Relaxed structures: Pnnm PtO2(010) on Imma Zn2SnO4(100) [spinel (110)]

4 cells of PtO2(010) on 1 of Zn2SnO4(100), with [001] along [010]; the film is strained by −1.1% and −3.8% in the plane and +3.5% along its normal. The learned potential PET-MAD placed the film on the substrate, for up to three pairs of terminations. DFT then relaxed up to 6 Å on each side of the interface, with the rest of the substrate held and the rest of the film rigid, and the same atoms of each slab alone.

The interface (144 O, 40 Pt, 16 Sn and 32 Zn atoms), relaxed in r2SCAN+rVV10:
232
Lattice="6.236 0 0 0 8.6596 0 0 0 61.44" pbc="T T F"
O 4.678 8.449 6.963
O 1.559 8.485 7.006
Zn 4.679 6.546 7.168
Sn 0.044 0.073 8.242
Sn 3.076 0.074 8.239
O 3.232 6.504 8.386
O 6.124 6.5 8.387
O 0.079 2.069 8.473
O 3.04 2.07 8.473
Zn 4.679 2.835 8.833
Zn 1.561 5.753 8.755
O 4.678 8.624 9.717
Zn 1.561 2.143 9.827
O 1.56 8.603 9.761
O 1.56 4.321 10.045
O 4.676 4.372 10.045
Zn 4.676 6.604 9.99
Zn 4.676 1.171 11.357
O 0.1 2.283 11.419
O 3.015 2.283 11.42
Sn 3.12 4.318 11.438
Sn 6.234 4.318 11.437
O 3.209 6.367 11.421
O 6.143 6.367 11.42
Zn 1.559 7.493 11.391
O 1.559 4.324 12.82
O 4.677 4.335 12.82
Zn 1.559 2.165 12.916
Zn 4.677 6.495 12.916
O 1.559 0.006 13.014
O 4.677 8.654 13.014
Sn 0 0 14.413
Sn 3.118 0 14.413
O 0.106 2.038 14.413
O 3.013 2.038 14.413
Zn 4.677 3.108 14.413
Zn 1.559 5.552 14.413
O 3.224 6.622 14.413
O 6.13 6.622 14.413
O 1.559 0.006 15.812
O 4.677 8.654 15.812
Zn 1.559 2.165 15.909
Zn 4.677 6.495 15.909
O 1.559 4.324 16.006
O 4.677 4.335 16.006
Zn 4.677 1.222 17.405
O 0.106 2.292 17.405
O 3.013 2.292 17.405
Sn 0 4.33 17.405
Sn 3.118 4.33 17.405
O 3.224 6.368 17.405
O 6.13 6.368 17.405
Zn 1.559 7.438 17.405
O 1.559 4.324 18.804
O 4.677 4.335 18.804
Zn 1.559 2.165 18.901
Zn 4.677 6.495 18.901
O 1.559 0.006 18.998
O 4.677 8.654 18.998
Sn 0 0 20.397
Sn 3.118 0 20.397
O 0.106 2.038 20.397
O 3.013 2.038 20.397
Zn 4.677 3.108 20.397
Zn 1.559 5.552 20.397
O 3.224 6.622 20.397
O 6.13 6.622 20.397
O 1.559 0.006 21.796
O 4.677 8.654 21.796
Zn 1.559 2.165 21.893
Zn 4.677 6.495 21.893
O 1.559 4.324 21.99
O 4.677 4.335 21.99
Zn 4.677 1.222 23.389
O 0.106 2.292 23.389
O 3.013 2.292 23.389
Sn 0 4.33 23.389
Sn 3.118 4.33 23.389
O 3.224 6.368 23.389
O 6.13 6.368 23.389
Zn 1.559 7.438 23.389
O 1.559 4.324 24.788
O 4.677 4.335 24.788
Zn 1.559 2.165 24.885
Zn 4.677 6.495 24.885
O 1.559 0.006 24.982
O 4.677 8.654 24.982
Zn 4.677 3.067 26.326
O 0.104 2.02 26.366
O 3.013 2.019 26.364
Zn 1.558 5.567 26.379
O 3.229 6.628 26.361
O 6.123 6.629 26.361
Sn 3.122 8.65 26.379
Sn 6.235 8.653 26.376
O 1.56 0.03 27.787
O 4.679 0.021 27.8
Zn 1.558 2.139 27.843
O 1.536 4.22 27.901
O 4.668 4.269 27.904
Zn 4.708 6.582 27.966
Sn 3.1 4.338 29.247
O 0.029 6.324 29.181
O 3.175 6.324 29.18
Sn 6.186 4.334 29.277
Zn 1.609 7.386 29.31
O 0.112 2.256 29.402
O 3.028 2.255 29.389
Zn 4.703 1.198 29.465
O 4.603 4.226 30.616
Zn 1.575 2.032 30.74
O 1.492 4.146 30.667
O 1.869 0.112 31.158
O 4.996 0.145 31.199
O 2.816 6.333 31.834
O 5.942 6.33 31.845
Pt 1.145 5.066 32.413
Pt 4.267 5.07 32.378
Pt 0.315 8.389 32.432
Pt 3.456 8.39 32.428
O 2.635 3.802 32.888
O 5.758 3.82 32.878
O 0.79 1.687 33.238
O 3.894 1.689 33.286
O 1.944 8.173 33.671
O 5.058 8.188 33.676
O 0.774 5.73 34.17
O 3.893 5.722 34.158
Pt 2.428 2.403 34.449
Pt 5.541 2.413 34.43
Pt 2.278 6.693 34.911
Pt 5.392 6.693 34.909
O 0.848 3.013 35.595
O 3.974 3.002 35.603
O 2.377 0.912 35.889
O 5.496 0.912 35.883
O 0.742 7.365 35.917
O 3.86 7.363 35.917
O 2.39 5.079 35.999
O 5.507 5.083 35.999
Pt 0.815 0.295 37.023
Pt 3.935 0.294 37.023
Pt 0.828 4.495 37.035
Pt 3.946 4.496 37.036
O 2.384 3.961 38.128
O 5.502 3.961 38.128
O 2.384 8.291 38.128
O 5.502 8.291 38.128
O 0.823 1.796 38.275
O 3.941 1.796 38.275
O 0.823 6.125 38.275
O 3.941 6.125 38.275
Pt 2.383 2.413 39.372
Pt 5.501 2.413 39.372
Pt 2.383 6.743 39.372
Pt 5.501 6.743 39.372
O 0.824 3.03 40.471
O 3.942 3.03 40.471
O 0.824 7.36 40.471
O 3.942 7.36 40.471
O 2.385 0.865 40.614
O 5.503 0.865 40.614
O 2.385 5.194 40.614
O 5.503 5.194 40.614
Pt 0.826 0.25 41.714
Pt 3.944 0.25 41.714
Pt 0.826 4.579 41.714
Pt 3.944 4.579 41.714
O 2.384 3.961 42.813
O 5.502 3.961 42.813
O 2.384 8.291 42.813
O 5.502 8.291 42.813
O 0.823 1.796 42.96
O 3.941 1.796 42.96
O 0.823 6.125 42.96
O 3.941 6.125 42.96
Pt 2.383 2.413 44.057
Pt 5.501 2.413 44.057
Pt 2.383 6.743 44.057
Pt 5.501 6.743 44.057
O 0.824 3.03 45.156
O 3.942 3.03 45.156
O 0.824 7.36 45.156
O 3.942 7.36 45.156
O 2.385 0.865 45.298
O 5.503 0.865 45.298
O 2.385 5.194 45.298
O 5.503 5.194 45.298
Pt 0.826 0.25 46.399
Pt 3.944 0.25 46.399
Pt 0.826 4.579 46.399
Pt 3.944 4.579 46.399
O 2.384 3.961 47.498
O 5.502 3.961 47.498
O 2.384 8.291 47.498
O 5.502 8.291 47.498
O 0.823 1.796 47.645
O 3.941 1.796 47.645
O 0.823 6.125 47.645
O 3.941 6.125 47.645
Pt 2.383 2.413 48.742
Pt 5.501 2.413 48.742
Pt 2.383 6.743 48.742
Pt 5.501 6.743 48.742
O 0.824 3.014 49.847
O 3.942 3.014 49.847
O 0.824 7.344 49.847
O 3.942 7.344 49.847
O 2.384 0.831 49.936
O 5.502 0.831 49.936
O 2.384 5.161 49.936
O 5.502 5.161 49.936
Pt 0.824 0.262 51.065
Pt 3.942 0.262 51.065
Pt 0.824 4.591 51.065
Pt 3.942 4.591 51.065
O 0.821 1.871 52.195
O 3.939 1.871 52.195
O 0.821 6.2 52.195
O 3.939 6.2 52.195
O 2.384 4.055 52.27
O 5.502 4.055 52.27
O 2.384 8.385 52.27
O 5.502 8.385 52.27
Pt 2.379 2.362 53.35
Pt 5.497 2.362 53.35
Pt 2.379 6.692 53.35
Pt 5.497 6.692 53.35
O 0.823 2.719 54.481
O 3.941 2.719 54.481
O 0.823 7.049 54.481
O 3.941 7.049 54.481

The strained slab of Pnnm PtO2(010) alone (80 O and 40 Pt atoms), relaxed in r2SCAN+rVV10:
120
Lattice="6.236 0 0 0 8.6596 0 0 0 38.4" pbc="T T F"
O 2.374 0.509 7.57
O 5.492 0.509 7.57
O 2.374 4.839 7.57
O 5.492 4.839 7.57
Pt 0.815 0.18 8.704
Pt 3.933 0.179 8.703
Pt 0.815 4.509 8.703
Pt 3.933 4.509 8.704
O 0.815 1.846 9.851
O 3.934 1.845 9.851
O 2.373 4.01 9.861
O 5.492 4.01 9.861
O 0.816 6.176 9.851
O 3.933 6.175 9.851
O 2.374 8.339 9.861
O 5.492 8.34 9.861
Pt 2.375 2.402 11.017
Pt 5.492 2.402 11.018
Pt 2.375 6.731 11.018
Pt 5.493 6.731 11.017
O 0.816 2.971 12.135
O 3.933 2.971 12.136
O 0.816 7.301 12.135
O 3.934 7.301 12.135
O 2.374 0.814 12.244
O 5.492 0.814 12.244
O 2.374 5.143 12.244
O 5.492 5.144 12.244
Pt 0.815 0.215 13.346
Pt 3.933 0.215 13.346
Pt 0.815 4.545 13.346
Pt 3.933 4.545 13.346
O 2.374 3.944 14.439
O 5.492 3.944 14.439
O 2.374 8.274 14.439
O 5.492 8.274 14.439
O 0.814 1.778 14.586
O 3.932 1.778 14.586
O 0.814 6.108 14.586
O 3.932 6.108 14.586
Pt 2.373 2.396 15.682
Pt 5.491 2.396 15.682
Pt 2.373 6.725 15.682
Pt 5.491 6.725 15.682
O 0.815 3.013 16.781
O 3.933 3.013 16.781
O 0.815 7.343 16.781
O 3.933 7.343 16.781
O 2.375 0.847 16.924
O 5.493 0.847 16.924
O 2.375 5.177 16.924
O 5.493 5.177 16.924
Pt 0.816 0.232 18.025
Pt 3.934 0.232 18.025
Pt 0.816 4.562 18.025
Pt 3.934 4.562 18.025
O 2.374 3.944 19.124
O 5.492 3.944 19.124
O 2.374 8.274 19.124
O 5.492 8.274 19.124
O 0.814 1.778 19.271
O 3.932 1.778 19.271
O 0.814 6.108 19.271
O 3.932 6.108 19.271
Pt 2.373 2.396 20.367
Pt 5.491 2.396 20.367
Pt 2.373 6.725 20.367
Pt 5.491 6.725 20.367
O 0.815 3.013 21.466
O 3.933 3.013 21.466
O 0.815 7.343 21.466
O 3.933 7.343 21.466
O 2.375 0.847 21.609
O 5.493 0.847 21.609
O 2.375 5.177 21.609
O 5.493 5.177 21.609
Pt 0.816 0.232 22.709
Pt 3.934 0.232 22.709
Pt 0.816 4.562 22.709
Pt 3.934 4.562 22.709
O 2.374 3.944 23.808
O 5.492 3.944 23.808
O 2.374 8.274 23.808
O 5.492 8.274 23.808
O 0.814 1.778 23.955
O 3.932 1.778 23.955
O 0.814 6.108 23.955
O 3.932 6.108 23.955
Pt 2.373 2.396 25.052
Pt 5.491 2.396 25.052
Pt 2.373 6.725 25.052
Pt 5.491 6.725 25.052
O 2.374 0.814 26.246
O 5.492 0.814 26.246
O 0.814 2.997 26.157
O 3.932 2.997 26.157
O 2.374 5.143 26.246
O 5.492 5.143 26.246
O 0.814 7.327 26.157
O 3.932 7.327 26.157
Pt 0.814 0.244 27.375
Pt 3.932 0.244 27.375
Pt 0.814 4.574 27.375
Pt 3.932 4.574 27.375
O 0.811 1.853 28.506
O 3.929 1.853 28.506
O 0.811 6.183 28.506
O 3.929 6.183 28.506
O 2.374 4.038 28.58
O 5.492 4.038 28.58
O 2.374 8.367 28.58
O 5.492 8.367 28.58
Pt 2.37 2.345 29.66
Pt 5.487 2.345 29.66
Pt 2.37 6.675 29.66
Pt 5.487 6.675 29.66
O 0.813 2.702 30.791
O 3.931 2.702 30.791
O 0.813 7.032 30.791
O 3.931 7.032 30.791

The interface (144 O, 40 Pt, 16 Sn and 32 Zn atoms), relaxed in r2SCAN+rVV10:
232
Lattice="6.236 0 0 0 8.6596 0 0 0 64" pbc="T T F"
O 6.038 6.796 7.676
O 0.669 1.798 7.87
Sn 0.138 8.655 8.309
Zn 0.736 5.498 8.465
O 4.754 8.602 9.468
Zn 1.648 1.905 9.552
O 1.516 4.312 9.593
O 1.656 8.512 9.572
O 4.718 4.628 9.661
Zn 4.628 6.718 9.761
O 3.034 2.311 10.903
Zn 4.685 1.179 10.97
O 0.119 2.265 11.023
Sn 3.134 4.346 10.956
Sn 6.201 4.283 11.075
O 6.176 6.345 11.106
O 3.19 6.373 11.106
Zn 1.556 7.447 11.133
O 1.583 4.298 12.405
O 4.642 4.304 12.448
Zn 1.571 2.182 12.537
Zn 4.68 6.451 12.584
O 4.673 8.648 12.64
O 1.563 0.047 12.671
Sn 0 0 14.038
Sn 3.118 0 14.038
O 0.106 2.038 14.038
O 3.013 2.038 14.038
Zn 4.677 3.108 14.038
Zn 1.559 5.552 14.038
O 3.224 6.622 14.038
O 6.13 6.622 14.038
O 1.559 0.006 15.437
O 4.677 8.654 15.437
Zn 1.559 2.165 15.534
Zn 4.677 6.495 15.534
O 1.559 4.324 15.631
O 4.677 4.335 15.631
Zn 4.677 1.222 17.03
O 0.106 2.292 17.03
O 3.013 2.292 17.03
Sn 0 4.33 17.03
Sn 3.118 4.33 17.03
O 3.224 6.368 17.03
O 6.13 6.368 17.03
Zn 1.559 7.438 17.03
O 1.559 4.324 18.429
O 4.677 4.335 18.429
Zn 1.559 2.165 18.526
Zn 4.677 6.495 18.526
O 1.559 0.006 18.623
O 4.677 8.654 18.623
Sn 0 0 20.022
Sn 3.118 0 20.022
O 0.106 2.038 20.022
O 3.013 2.038 20.022
Zn 4.677 3.108 20.022
Zn 1.559 5.552 20.022
O 3.224 6.622 20.022
O 6.13 6.622 20.022
O 1.559 0.006 21.421
O 4.677 8.654 21.421
Zn 1.559 2.165 21.518
Zn 4.677 6.495 21.518
O 1.559 4.324 21.615
O 4.677 4.335 21.615
Zn 4.677 1.222 23.014
O 0.106 2.292 23.014
O 3.013 2.292 23.014
Sn 0 4.33 23.014
Sn 3.118 4.33 23.014
O 3.224 6.368 23.014
O 6.13 6.368 23.014
Zn 1.559 7.438 23.014
O 1.559 4.324 24.413
O 4.677 4.335 24.413
Zn 1.559 2.165 24.511
Zn 4.677 6.495 24.511
O 1.559 0.006 24.607
O 4.677 8.654 24.607
Sn 0 0 26.007
Sn 3.118 0 26.007
O 0.106 2.038 26.007
O 3.013 2.038 26.007
Zn 4.677 3.108 26.007
Zn 1.559 5.552 26.007
O 3.224 6.622 26.007
O 6.13 6.622 26.007
O 1.559 0.026 27.408
Zn 1.567 2.219 27.444
O 4.677 8.609 27.373
Zn 4.667 6.484 27.514
O 1.558 4.346 27.589
O 4.672 4.378 27.626
Zn 4.664 1.19 28.928
O 0.035 2.291 28.918
O 3.06 2.306 28.937
Sn 0.015 4.341 29.008
Sn 3.085 4.35 29.039
O 3.205 6.383 29.074
O 6.194 6.385 29.09
Zn 1.582 7.536 29.096
Zn 1.497 2 30.231
O 1.527 4.024 30.36
O 4.681 4.472 30.381
O 4.724 8.649 30.424
Zn 4.766 6.669 30.469
O 1.714 0.156 30.627
Sn 3.326 0.118 31.787
Zn 4.572 3.664 32.078
O 3.897 6.921 32.329
O 3.566 2.155 32.379
O 5.431 4.933 33.183
O 2.301 4.955 33.197
O 5.334 0.495 33.406
O 2.261 0.338 33.569
Pt 3.856 5.855 34.037
Pt 0.647 1.401 34.226
Pt 3.791 1.431 34.247
Pt 0.786 5.704 34.16
O 2.208 2.525 34.847
O 5.375 2.558 34.797
O 2.293 6.784 34.875
O 5.451 6.804 34.855
O 3.825 4.674 35.711
O 0.696 4.695 35.834
O 0.739 0.332 35.884
O 3.868 0.376 35.925
Pt 2.264 3.642 36.481
Pt 5.373 3.648 36.476
Pt 2.304 7.931 36.518
Pt 5.418 7.924 36.511
O 0.704 2.672 37.298
O 3.821 2.675 37.289
O 0.743 6.936 37.275
O 3.859 6.959 37.306
O 2.282 0.454 38.092
O 5.404 0.453 38.092
O 2.288 4.801 38.078
O 5.393 4.79 38.08
Pt 0.721 1.416 38.879
Pt 3.84 1.416 38.876
Pt 0.726 5.738 38.881
Pt 3.843 5.739 38.887
O 2.283 2.05 39.974
O 5.401 2.05 39.974
O 2.283 6.38 39.974
O 5.401 6.38 39.974
O 0.722 4.216 40.121
O 3.84 4.216 40.121
O 0.722 8.546 40.121
O 3.84 8.546 40.121
Pt 2.281 3.599 41.218
Pt 5.399 3.599 41.218
Pt 2.281 7.929 41.218
Pt 5.399 7.929 41.218
O 0.723 2.981 42.317
O 3.841 2.981 42.317
O 0.723 7.311 42.317
O 3.841 7.311 42.317
O 2.284 0.817 42.46
O 5.402 0.817 42.46
O 2.284 5.147 42.46
O 5.402 5.147 42.46
Pt 0.725 1.432 43.56
Pt 3.843 1.432 43.56
Pt 0.725 5.762 43.56
Pt 3.843 5.762 43.56
O 2.283 2.05 44.659
O 5.401 2.05 44.659
O 2.283 6.38 44.659
O 5.401 6.38 44.659
O 0.722 4.216 44.806
O 3.84 4.216 44.806
O 0.722 8.546 44.806
O 3.84 8.546 44.806
Pt 2.281 3.599 45.903
Pt 5.399 3.599 45.903
Pt 2.281 7.929 45.903
Pt 5.399 7.929 45.903
O 0.723 2.981 47.002
O 3.841 2.981 47.002
O 0.723 7.311 47.002
O 3.841 7.311 47.002
O 2.284 0.817 47.145
O 5.402 0.817 47.145
O 2.284 5.147 47.145
O 5.402 5.147 47.145
Pt 0.725 1.432 48.245
Pt 3.843 1.432 48.245
Pt 0.725 5.762 48.245
Pt 3.843 5.762 48.245
O 2.283 2.05 49.344
O 5.401 2.05 49.344
O 2.283 6.38 49.344
O 5.401 6.38 49.344
O 0.722 4.216 49.491
O 3.84 4.216 49.491
O 0.722 8.546 49.491
O 3.84 8.546 49.491
Pt 2.281 3.599 50.588
Pt 5.399 3.599 50.588
Pt 2.281 7.929 50.588
Pt 5.399 7.929 50.588
O 0.723 2.997 51.693
O 3.841 2.997 51.693
O 0.723 7.327 51.693
O 3.841 7.327 51.693
O 2.282 0.851 51.782
O 5.4 0.851 51.782
O 2.282 5.181 51.782
O 5.4 5.181 51.782
Pt 0.723 1.42 52.911
Pt 3.841 1.42 52.911
Pt 0.723 5.75 52.911
Pt 3.841 5.75 52.911
O 0.72 4.141 54.041
O 3.838 4.141 54.041
O 0.72 8.471 54.041
O 3.838 8.471 54.041
O 2.283 1.957 54.116
O 5.4 1.957 54.116
O 2.283 6.287 54.116
O 5.4 6.287 54.116
Pt 2.278 3.65 55.196
Pt 5.396 3.65 55.196
Pt 2.278 7.979 55.196
Pt 5.396 7.979 55.196
O 0.722 3.292 56.327
O 3.839 3.292 56.327
O 0.722 7.622 56.327
O 3.839 7.622 56.327
